Relaxed structures: Pm-3m TlBr(100) on P42/mnm MgH2(100)

6 cells of TlBr(100) on 7 of MgH2(100), with [011] along [01-1]; the film is strained by +4.5% and −4.6% in the plane and +0.6% along its normal. The learned potential PET-MAD placed the film on the substrate, for up to three pairs of terminations. DFT then relaxed up to 6 Å on each side of the interface, with the rest of the substrate held and the rest of the film rigid, and the same atoms of each slab alone.

The interface (30 Br, 126 H, 63 Mg and 30 Tl atoms), relaxed in r2SCAN+rVV10:
249
Lattice="2.9877 4.4675 0 -14.9384 8.9351 0 0 0 56" pbc="T T F"
H -7.473 5.125 7.472
H -4.485 5.125 7.472
H -1.497 5.125 7.472
H 1.49 5.125 7.472
H -13.448 9.593 7.472
H -10.461 9.593 7.472
H -7.473 9.593 7.472
Mg -0.002 0.104 8.439
Mg -5.978 4.572 8.439
Mg -2.99 4.572 8.439
Mg -0.002 4.572 8.439
Mg -11.953 9.039 8.439
Mg -8.966 9.039 8.439
Mg -5.978 9.039 8.439
H -4.484 3.487 9.272
H -1.496 3.487 9.272
H 1.492 3.487 9.272
H -10.459 7.955 9.272
H -7.471 7.955 9.272
H -4.484 7.955 9.272
H -10.459 12.423 9.272
H 0.001 1.291 9.9
H -8.963 5.758 9.9
H -5.975 5.758 9.9
H -2.987 5.758 9.9
H 0.001 5.758 9.9
H -11.95 10.226 9.9
H -8.963 10.226 9.9
Mg -1.492 2.234 10.711
Mg 1.496 2.234 10.711
Mg -10.455 6.702 10.711
Mg -7.467 6.701 10.711
Mg -4.48 6.701 10.711
Mg -1.492 6.701 10.711
Mg -10.455 11.169 10.711
H -2.986 3.107 11.581
H 0.002 3.107 11.581
H -11.949 7.575 11.581
H -8.961 7.575 11.581
H -5.974 7.575 11.581
H -2.986 7.575 11.581
H -11.949 12.042 11.581
H -7.468 5.345 12.081
H -4.481 5.345 12.081
H -1.493 5.345 12.081
H 1.495 5.345 12.081
H -13.444 9.812 12.081
H -10.456 9.812 12.081
H -7.468 9.812 12.081
Mg 0 0 12.932
Mg -5.975 4.468 12.932
Mg -2.988 4.467 12.932
Mg 0 4.468 12.932
Mg -11.951 8.935 12.932
Mg -8.963 8.935 12.932
Mg -5.975 8.935 12.932
H -4.481 3.595 13.804
H -1.494 3.595 13.804
H 1.494 3.595 13.804
H -13.445 8.063 13.804
H -10.457 8.063 13.804
H -7.469 8.063 13.804
H -4.481 8.063 13.804
H 0 1.362 14.293
H -8.963 5.829 14.293
H -5.975 5.829 14.293
H -2.988 5.829 14.293
H 0 5.829 14.293
H -11.951 10.297 14.293
H -8.963 10.297 14.293
Mg -1.494 2.234 15.165
Mg 1.494 2.234 15.165
Mg -10.457 6.701 15.165
Mg -7.469 6.701 15.165
Mg -4.481 6.701 15.165
Mg -1.494 6.701 15.165
Mg -10.457 11.169 15.165
H -2.988 3.106 16.038
H 0 3.106 16.038
H -11.951 7.573 16.038
H -8.963 7.573 16.038
H -5.975 7.573 16.038
H -2.988 7.573 16.038
H -11.951 12.041 16.038
H -7.469 5.34 16.527
H -4.481 5.34 16.527
H -1.494 5.34 16.527
H 1.494 5.34 16.527
H -13.445 9.807 16.527
H -10.457 9.807 16.527
H -7.469 9.807 16.527
Mg 0 0 17.399
Mg -5.975 4.468 17.399
Mg -2.988 4.467 17.399
Mg 0 4.468 17.399
Mg -11.951 8.935 17.399
Mg -8.963 8.935 17.399
Mg -5.975 8.935 17.399
H -4.481 3.595 18.271
H -1.494 3.595 18.271
H 1.494 3.595 18.271
H -13.445 8.063 18.271
H -10.457 8.063 18.271
H -7.469 8.063 18.271
H -4.481 8.063 18.271
H 0 1.362 18.761
H -8.963 5.829 18.761
H -5.975 5.829 18.761
H -2.988 5.829 18.761
H 0 5.829 18.761
H -11.951 10.297 18.761
H -8.963 10.297 18.761
Mg -1.494 2.234 19.633
Mg 1.494 2.234 19.633
Mg -10.457 6.701 19.633
Mg -7.469 6.701 19.633
Mg -4.481 6.701 19.633
Mg -1.494 6.701 19.633
Mg -10.457 11.169 19.633
H -2.988 3.106 20.505
H 0 3.106 20.505
H -11.951 7.573 20.505
H -8.963 7.573 20.505
H -5.975 7.573 20.505
H -2.988 7.573 20.505
H -11.951 12.041 20.505
H -7.469 5.34 20.995
H -4.481 5.34 20.995
H -1.494 5.34 20.995
H 1.494 5.34 20.995
H -13.445 9.807 20.995
H -10.457 9.807 20.995
H -7.469 9.807 20.995
Mg -5.975 4.458 21.863
Mg -2.987 4.457 21.863
Mg -0.002 4.457 21.863
Mg 2.985 4.466 21.858
Mg -11.948 8.934 21.857
Mg -8.961 8.933 21.861
Mg -5.976 8.932 21.863
H -4.476 3.573 22.725
H -1.495 3.575 22.734
H 1.491 3.581 22.721
H -4.486 8.044 22.717
H -13.442 8.06 22.713
H -10.451 8.058 22.727
H -7.47 8.051 22.727
H -0.008 1.34 23.249
H -2.988 5.81 23.233
H -11.952 10.29 23.23
H -8.95 10.295 23.235
H -8.958 5.814 23.26
H -5.989 5.801 23.258
H 0.011 5.798 23.257
Mg -1.494 2.217 24.117
Mg 1.49 2.236 24.088
Mg -10.452 6.71 24.101
Mg -7.474 6.71 24.11
Mg -4.485 6.696 24.083
Mg -1.488 6.678 24.091
Mg -10.45 11.184 24.066
H -2.984 3.148 24.946
H -0.012 3.163 24.915
H -2.98 7.633 24.86
H -11.941 7.652 24.908
H -8.963 7.653 24.938
H -5.983 7.652 24.903
H -11.944 12.108 24.89
H -4.471 5.458 25.533
H -13.461 9.929 25.529
H -10.444 9.958 25.507
H -1.487 0.99 25.629
H -1.495 5.442 25.553
H -7.473 5.486 25.61
H -7.463 9.961 25.58
Mg -5.972 4.371 26.267
Mg -11.95 8.932 26.279
Mg 0.009 4.335 26.378
Mg -2.982 4.382 26.372
Mg -5.987 8.818 26.384
Mg -8.951 8.886 26.365
Mg -11.943 13.25 26.378
H 1.499 3.572 27.231
H -4.466 8.08 27.176
H -4.505 3.763 27.277
H -13.388 8.23 27.275
H -7.483 8.25 27.334
H -10.475 8.383 27.315
H -1.492 3.813 27.372
Tl -1.404 1.486 29.307
Tl -11.589 7.079 29.382
Tl -6.287 4.243 29.581
Br -8.947 5.694 30.648
Br -3.785 2.714 30.816
Br -13.975 8.726 30.759
Br 0.106 3.536 30.905
Br -10.069 9.304 30.972
Br -4.793 6.503 31.083
Tl -7.446 7.938 32.508
Tl -12.418 10.918 32.594
Tl -2.342 4.956 32.704
Tl -1.369 1.213 33.075
Tl -11.4 7.18 33.123
Tl -6.427 4.239 33.183
Br -3.912 2.724 34.901
Br 0.072 3.469 34.901
Br -8.892 5.702 34.901
Br -4.908 6.447 34.901
Br -13.871 8.681 34.901
Br -9.887 9.425 34.901
Tl -1.422 1.235 36.889
Tl -6.402 4.213 36.889
Tl -2.418 4.958 36.889
Tl -11.381 7.192 36.889
Tl -7.398 7.936 36.889
Tl -12.377 10.915 36.889
Br -3.912 2.724 38.877
Br 0.072 3.469 38.877
Br -8.892 5.702 38.877
Br -4.908 6.447 38.877
Br -13.871 8.681 38.877
Br -9.887 9.425 38.877
Tl -1.422 1.235 40.865
Tl -6.402 4.213 40.865
Tl -2.418 4.958 40.865
Tl -11.381 7.192 40.865
Tl -7.398 7.936 40.865
Tl -12.377 10.915 40.865
Br -3.912 2.724 42.853
Br 0.072 3.469 42.853
Br -8.892 5.702 42.853
Br -4.908 6.447 42.853
Br -13.871 8.681 42.853
Br -9.887 9.425 42.853
Tl -2.421 4.959 44.619
Tl -7.401 7.937 44.619
Tl -12.38 10.916 44.619
Tl -1.423 1.235 45.147
Tl -6.403 4.213 45.147
Tl -11.382 7.192 45.147
Br -3.912 2.72 46.828
Br -8.891 5.698 46.828
Br -13.871 8.677 46.828
Br 0.075 3.47 47.016
Br -4.905 6.448 47.016
Br -9.884 9.426 47.016
Tl -2.408 4.952 48.486
Tl -7.387 7.93 48.486
Tl -12.367 10.908 48.486

The strained slab of Pm-3m TlBr(100) alone (30 Br and 30 Tl atoms), relaxed in r2SCAN+rVV10:
60
Lattice="2.9877 4.4675 0 -14.9384 8.9351 0 0 0 33.6" pbc="T T F"
Tl -1.418 1.234 7.282
Tl -6.397 4.212 7.282
Tl -11.377 7.191 7.282
Br -3.91 2.727 8.666
Br -8.89 5.705 8.666
Br -13.869 8.684 8.666
Br 0.074 3.468 8.87
Br -4.905 6.446 8.87
Br -9.885 9.425 8.87
Tl -2.414 4.958 10.538
Tl -7.393 7.937 10.538
Tl -12.373 10.915 10.538
Tl -1.419 1.235 11.049
Tl -6.398 4.213 11.049
Tl -11.377 7.192 11.049
Br -3.912 2.727 12.827
Br 0.072 3.471 12.827
Br -8.891 5.705 12.827
Br -4.907 6.45 12.827
Br -13.87 8.684 12.827
Br -9.887 9.428 12.827
Tl -1.422 1.238 14.815
Tl -6.401 4.216 14.815
Tl -2.418 4.961 14.815
Tl -11.381 7.194 14.815
Tl -7.397 7.939 14.815
Tl -12.377 10.917 14.815
Br -3.912 2.727 16.802
Br 0.072 3.471 16.802
Br -8.891 5.705 16.802
Br -4.907 6.45 16.802
Br -13.87 8.684 16.802
Br -9.887 9.428 16.802
Tl -1.422 1.238 18.791
Tl -6.401 4.216 18.791
Tl -2.418 4.961 18.791
Tl -11.381 7.194 18.791
Tl -7.397 7.939 18.791
Tl -12.377 10.917 18.791
Br -3.912 2.727 20.778
Br 0.072 3.471 20.778
Br -8.891 5.705 20.778
Br -4.907 6.45 20.778
Br -13.87 8.684 20.778
Br -9.887 9.428 20.778
Tl -2.421 4.962 22.544
Tl -7.4 7.94 22.544
Tl -12.38 10.918 22.544
Tl -1.423 1.238 23.072
Tl -6.402 4.216 23.072
Tl -11.382 7.194 23.072
Br -3.911 2.723 24.754
Br -8.891 5.701 24.754
Br -13.87 8.679 24.754
Br 0.075 3.472 24.941
Br -4.904 6.451 24.941
Br -9.883 9.429 24.941
Tl -2.407 4.954 26.411
Tl -7.387 7.933 26.411
Tl -12.366 10.911 26.411
